Relaxed crystal structures

YbTe (Fm-3m), relaxed in r2SCAN:
{"group": "Fm-3m", "cell": {"a": 6.275}, "sites": [["Yb", "4a", 0, 0, 0], ["Te", "4b", 0.5, 0.5, 0.5]]}
